Relaxed point defects in NiGd2 (P63/mmc)

Each is one defect in a periodic cell, named by the atoms that it adds and removes. Nearby atoms may have rearranged, and its site needn't be the most stable one. Unless it was free, the lattice is the bulk crystal's, which may come from another functional.

One interstitial H atom (Gd12HNi6, net moment 90.7 μB), relaxed in r2SCAN with the lattice free:
19
Lattice="-5.6427 -3.2578 0 5.6427 -3.2578 0 0 0 12.9796" pbc="T T T"
Gd -1.882 -5.396 1.547
Gd 1.88 -5.396 1.543
Gd -0.001 -2.138 1.547
Ni -3.763 -4.321 3.269
Ni -0.011 -4.305 3.269
Ni 3.771 -4.305 3.269
Gd -1.882 -5.396 4.967
Gd 1.88 -5.396 5.001
Gd -0.001 -2.138 4.967
Gd -0.033 -4.292 8.028
Gd 3.793 -4.292 8.028
Gd 1.88 -1.089 8.028
Ni 1.88 -5.396 9.563
Ni -1.882 -5.396 9.783
Ni -0.001 -2.138 9.783
Gd 0.057 -4.344 11.481
Gd 3.703 -4.344 11.481
Gd -3.763 -4.243 11.481
H 1.88 -5.396 12.275
